Relaxed structures: Pna21 ZnGeN2(010) on Cm AlGa3N4(010) [wurtzite (11-20)]

2 cells of ZnGeN2(010) on 1 of AlGa3N4(010), with [100] along [001]; the film is strained by +0.7% and −0.9% in the plane and +0.1% along its normal. The learned potential PET-MAD placed the film on the substrate, for up to three pairs of terminations. DFT then relaxed up to 6 Å on each side of the interface, with the rest of the substrate held and the rest of the film rigid, and the same atoms of each slab alone.

The strained slab of Pna21 ZnGeN2(010) alone (24 Ge, 48 N and 24 Zn atoms), relaxed in r2SCAN+rVV10:
96
Lattice="5.4754 0 0 0.0009 10.2742 0 0 0 32" pbc="T T F"
N 0.917 0.566 7.007
N 0.917 5.703 7.007
Zn 1.018 2.444 7.311
N 2.792 3.312 7.296
Zn 1.019 7.581 7.311
N 2.792 8.449 7.296
Ge 2.491 5.061 7.439
Ge 2.491 10.198 7.439
Zn 5.448 0.009 8.698
N 3.583 0.736 8.672
Zn 5.448 5.147 8.698
N 3.584 5.873 8.672
Ge 3.626 2.594 8.763
Ge 3.627 7.731 8.764
N 5.396 3.134 8.873
N 5.397 8.271 8.873
N 2.666 3.126 10.293
N 2.666 8.263 10.293
Zn 2.74 0.016 10.416
Ge 0.885 2.577 10.381
Zn 2.74 5.153 10.416
Ge 0.886 7.714 10.381
N 0.826 0.722 10.463
N 0.826 5.859 10.463
N 0.101 3.294 11.894
N 0.101 8.431 11.894
Ge 0.05 0.013 11.982
Zn 3.664 2.588 11.978
Ge 0.051 5.15 11.982
Zn 3.665 7.726 11.978
N 3.746 0.562 12.078
N 3.746 5.699 12.078
N 1.009 0.563 13.49
N 1.009 5.7 13.49
Ge 2.788 0.015 13.583
Zn 0.929 2.592 13.598
Ge 2.789 5.152 13.583
Zn 0.93 7.729 13.598
N 2.844 3.295 13.682
N 2.845 8.432 13.682
N 3.573 0.725 15.101
N 3.573 5.862 15.101
Zn 0.011 0.016 15.188
Ge 3.626 2.579 15.199
Zn 0.012 5.153 15.188
Ge 3.626 7.716 15.199
N 5.404 3.127 15.296
N 5.404 8.264 15.296
N 2.666 3.127 16.703
N 2.666 8.264 16.703
Zn 2.748 0.016 16.81
Ge 0.889 2.579 16.799
Zn 2.749 5.153 16.81
Ge 0.889 7.716 16.799
N 0.835 0.724 16.895
N 0.835 5.861 16.895
N 0.106 3.294 18.316
N 0.107 8.431 18.316
Ge 0.05 0.015 18.413
Zn 3.667 2.591 18.401
Ge 0.051 5.152 18.413
Zn 3.668 7.728 18.401
N 3.746 0.562 18.506
N 3.746 5.699 18.506
N 1.009 0.563 19.918
N 1.009 5.7 19.918
Ge 2.788 0.015 20.011
Zn 0.929 2.592 20.026
Ge 2.789 5.152 20.011
Zn 0.93 7.729 20.026
N 2.844 3.295 20.11
N 2.845 8.432 20.11
N 3.566 0.719 21.535
N 3.566 5.856 21.535
Zn 0.005 0.015 21.572
Ge 3.624 2.575 21.617
Zn 0.006 5.152 21.572
Ge 3.625 7.712 21.617
N 5.406 3.124 21.714
N 5.407 8.261 21.714
N 2.665 3.125 23.132
N 2.665 8.262 23.132
Ge 0.895 2.594 23.237
Ge 0.895 7.731 23.237
Zn 2.715 0.005 23.299
N 0.854 0.737 23.335
Zn 2.716 5.143 23.299
N 0.855 5.874 23.335
Ge 5.231 5.058 24.545
Ge 5.231 10.195 24.545
Zn 3.776 2.442 24.684
N 0.065 3.312 24.711
Zn 3.776 7.579 24.684
N 0.065 8.449 24.711
N 3.669 0.573 24.991
N 3.67 5.71 24.991

The interface (12 Al, 36 Ga, 24 Ge, 96 N and 24 Zn atoms), relaxed in r2SCAN+rVV10:
192
Lattice="5.4754 0 0 0.0009 10.2742 0 0 0 50.4" pbc="T T F"
N 0.877 0.645 6.816
N 2.756 3.216 6.924
N 0.904 5.853 6.858
N 2.712 8.364 6.871
Ga 1.083 2.449 7.08
Ga 2.538 5.029 7.065
Al 1.093 7.612 7.099
Ga 2.558 10.172 7.068
Ga 5.45 0.002 8.384
N 3.646 0.691 8.424
Al 3.665 2.589 8.416
N 5.436 3.203 8.434
Ga 5.462 5.155 8.385
N 3.65 5.781 8.426
Ga 3.67 7.72 8.395
N 0.036 8.324 8.449
Ga 2.737 0.014 10.041
N 0.9 0.633 10.005
Ga 0.919 2.582 10.042
N 2.783 3.173 10.023
Ga 2.731 5.136 10.035
N 0.909 5.814 10.01
Al 0.922 7.716 10.041
N 2.714 8.336 10.017
N 3.658 0.689 11.598
Al 3.653 2.587 11.598
N 5.441 3.205 11.598
Ga 0.01 5.158 11.598
N 3.652 5.774 11.598
Ga 3.652 7.718 11.598
N 0.042 8.312 11.598
Ga 0.001 10.273 11.598
Ga 2.747 0.021 13.179
N 0.914 0.637 13.179
Ga 0.914 2.581 13.179
N 2.779 3.175 13.179
Ga 2.738 5.136 13.179
N 0.921 5.827 13.179
Al 0.916 7.724 13.179
N 2.704 8.342 13.179
N 3.658 0.689 14.76
Al 3.653 2.587 14.76
N 5.441 3.205 14.76
Ga 0.01 5.158 14.76
N 3.652 5.774 14.76
Ga 3.652 7.718 14.76
N 0.042 8.312 14.76
Ga 0.001 10.273 14.76
Ga 2.747 0.021 16.34
N 0.914 0.637 16.34
Ga 0.914 2.581 16.34
N 2.779 3.175 16.34
Ga 2.738 5.136 16.34
N 0.921 5.827 16.34
Al 0.916 7.724 16.34
N 2.704 8.342 16.34
N 3.658 0.689 17.921
Al 3.653 2.587 17.921
N 5.441 3.205 17.921
Ga 0.01 5.158 17.921
N 3.652 5.774 17.921
Ga 3.652 7.718 17.921
N 0.042 8.312 17.921
Ga 0.001 10.273 17.921
Ga 2.745 0.02 19.5
N 0.913 0.638 19.502
Ga 0.915 2.581 19.494
N 2.773 3.177 19.491
Ga 2.738 5.135 19.502
N 0.922 5.823 19.502
Al 0.919 7.723 19.492
N 2.705 8.344 19.49
N 0.033 8.314 21.05
N 3.655 0.687 21.089
Al 3.653 2.59 21.068
N 5.439 3.207 21.055
Ga 0.005 5.152 21.079
N 3.649 5.777 21.09
Ga 3.652 7.723 21.07
Ga 5.474 10.269 21.081
Ga 0.904 2.592 22.65
N 2.764 3.178 22.628
Al 0.904 7.729 22.637
N 2.689 8.343 22.628
Ga 2.727 0.011 22.651
N 0.904 0.649 22.668
Ga 2.724 5.128 22.655
N 0.911 5.825 22.67
N 5.462 8.344 24.126
Al 3.653 2.615 24.214
N 5.407 3.209 24.168
Ga 0.009 5.119 24.232
Ga 3.654 7.75 24.217
Ga 0.005 10.254 24.235
N 3.622 0.691 24.282
N 3.622 5.786 24.28
N 2.808 3.274 25.723
Zn 0.921 2.605 25.8
Ge 2.777 5.095 25.818
Zn 0.923 7.742 25.796
N 2.798 8.432 25.767
Ge 2.779 10.253 25.819
N 0.972 0.558 25.866
N 0.977 5.692 25.865
N 3.727 0.578 27.301
N 3.726 5.706 27.296
Ge 0.019 0.009 27.409
Zn 3.641 2.6 27.401
Ge 0.021 5.145 27.407
Zn 3.643 7.731 27.414
N 0.082 3.3 27.514
N 0.08 8.436 27.512
N 0.823 0.733 28.9
N 0.823 5.871 28.899
Zn 2.733 0.019 29.001
Ge 0.878 2.589 29.016
Zn 2.733 5.156 29.001
Ge 0.878 7.727 29.015
N 2.652 3.135 29.11
N 2.652 8.273 29.115
N 5.392 3.132 30.516
N 5.392 8.27 30.516
Zn -0.001 0.022 30.617
Ge 3.616 2.584 30.604
Zn 0 5.159 30.616
Ge 3.617 7.721 30.606
N 3.56 0.729 30.698
N 3.561 5.866 30.698
N 2.832 3.296 32.116
N 2.832 8.433 32.116
Ge 2.779 0.014 32.215
Zn 0.918 2.587 32.203
Ge 2.779 5.151 32.215
Zn 0.918 7.724 32.203
N 1.001 0.562 32.311
N 1.002 5.699 32.311
N 3.739 0.561 33.718
N 3.74 5.699 33.718
Ge 0.041 0.014 33.815
Zn 3.656 2.588 33.825
Ge 0.041 5.151 33.815
Zn 3.657 7.725 33.825
N 0.094 3.295 33.911
N 0.095 8.432 33.911
N 0.823 0.729 35.332
N 0.824 5.866 35.332
Zn 2.737 0.025 35.416
Ge 0.879 2.587 35.429
Zn 2.738 5.162 35.416
Ge 0.879 7.724 35.429
N 2.659 3.133 35.522
N 2.659 8.27 35.522
N 5.396 3.134 36.933
N 5.396 8.271 36.933
Zn 0 0.026 37.041
Ge 3.616 2.586 37.026
Zn 0 5.163 37.041
Ge 3.617 7.724 37.026
N 3.56 0.729 37.126
N 3.561 5.866 37.126
N 2.832 3.296 38.544
N 2.832 8.433 38.544
Ge 2.779 0.014 38.643
Zn 0.918 2.587 38.631
Ge 2.779 5.151 38.643
Zn 0.918 7.724 38.631
N 1.001 0.562 38.739
N 1.002 5.699 38.739
Ge 0.036 0.007 40.227
N 3.728 0.554 40.156
Zn 3.673 2.581 40.21
Ge 0.037 5.144 40.227
N 3.729 5.691 40.156
Zn 3.673 7.718 40.21
N 0.107 3.288 40.335
N 0.107 8.425 40.335
N 0.808 0.718 41.761
N 0.809 5.855 41.761
Zn 2.693 0.013 41.913
Ge 0.887 2.57 41.868
Zn 2.693 5.15 41.913
Ge 0.887 7.707 41.868
N 2.646 3.149 41.969
N 2.647 8.286 41.969
Ge 3.771 2.366 43.182
Ge 3.772 7.503 43.182
N 5.393 3.139 43.339
Zn 5.226 5.042 43.274
N 5.394 8.276 43.339
Zn 5.227 10.179 43.274
N 3.514 0.699 43.6
N 3.515 5.836 43.6

The strained slab of Pna21 ZnGeN2(010) alone (24 Ge, 48 N and 24 Zn atoms), relaxed in r2SCAN+rVV10:
96
Lattice="5.4754 0 0 0.0009 10.2742 0 0 0 32" pbc="T T F"
N 2.871 3.262 7.028
N 2.872 8.399 7.028
N 0.999 0.571 7.293
Zn 1.143 2.484 7.332
N 0.999 5.708 7.293
Zn 1.144 7.621 7.332
Ge 2.628 4.939 7.424
Ge 2.628 10.076 7.424
N 3.746 0.578 8.664
Zn 3.697 2.581 8.701
N 3.747 5.715 8.663
Zn 3.697 7.718 8.701
Ge 0.031 0.001 8.757
Ge 0.032 5.138 8.757
N 0.101 3.288 8.874
N 0.102 8.425 8.874
N 0.811 0.718 10.296
N 0.811 5.856 10.296
Zn 2.72 0.015 10.402
Ge 0.885 2.574 10.397
Zn 2.72 5.152 10.402
Ge 0.885 7.712 10.397
N 2.665 3.125 10.469
N 2.666 8.262 10.468
N 5.396 3.129 11.893
N 5.396 8.266 11.893
Zn 5.474 0.016 11.997
Ge 3.619 2.583 11.972
Zn 5.475 5.153 11.997
Ge 3.619 7.72 11.972
N 3.563 0.727 12.075
N 3.563 5.864 12.075
N 2.834 3.294 13.493
N 2.835 8.431 13.493
Ge 2.781 0.011 13.592
Zn 0.92 2.585 13.58
Ge 2.781 5.148 13.592
Zn 0.92 7.722 13.58
N 1.003 0.559 13.688
N 1.004 5.696 13.688
N 3.741 0.559 15.096
N 3.742 5.696 15.096
Ge 0.043 0.011 15.192
Zn 3.658 2.585 15.202
Ge 0.043 5.148 15.192
Zn 3.659 7.722 15.202
N 0.096 3.293 15.288
N 0.097 8.43 15.288
N 0.825 0.726 16.709
N 0.826 5.863 16.709
Zn 2.739 0.023 16.794
Ge 0.881 2.584 16.806
Zn 2.74 5.16 16.794
Ge 0.881 7.721 16.806
N 2.661 3.131 16.899
N 2.661 8.268 16.899
N 5.398 3.132 18.31
N 5.398 8.269 18.31
Zn 0.002 0.024 18.418
Ge 3.618 2.584 18.404
Zn 0.002 5.161 18.418
Ge 3.619 7.721 18.404
N 3.563 0.727 18.503
N 3.563 5.864 18.503
N 2.834 3.294 19.921
N 2.835 8.431 19.921
Ge 2.781 0.011 20.02
Zn 0.92 2.585 20.008
Ge 2.781 5.148 20.02
Zn 0.92 7.722 20.008
N 1.003 0.559 20.116
N 1.004 5.696 20.116
N 3.73 0.552 21.533
N 3.731 5.689 21.533
Ge 0.038 0.004 21.604
Zn 3.675 2.578 21.587
Ge 0.039 5.141 21.604
Zn 3.675 7.715 21.587
N 0.109 3.285 21.712
N 0.11 8.422 21.712
N 0.811 0.715 23.138
N 0.811 5.852 23.138
Ge 0.889 2.567 23.246
Ge 0.889 7.704 23.246
Zn 2.695 0.01 23.29
N 2.648 3.147 23.346
Zn 2.695 5.147 23.29
N 2.649 8.284 23.346
Ge 3.774 2.364 24.56
Ge 3.774 7.501 24.56
N 5.395 3.137 24.716
Zn 5.228 5.04 24.652
N 5.396 8.274 24.716
Zn 5.229 10.177 24.652
N 3.516 0.697 24.978
N 3.517 5.834 24.978
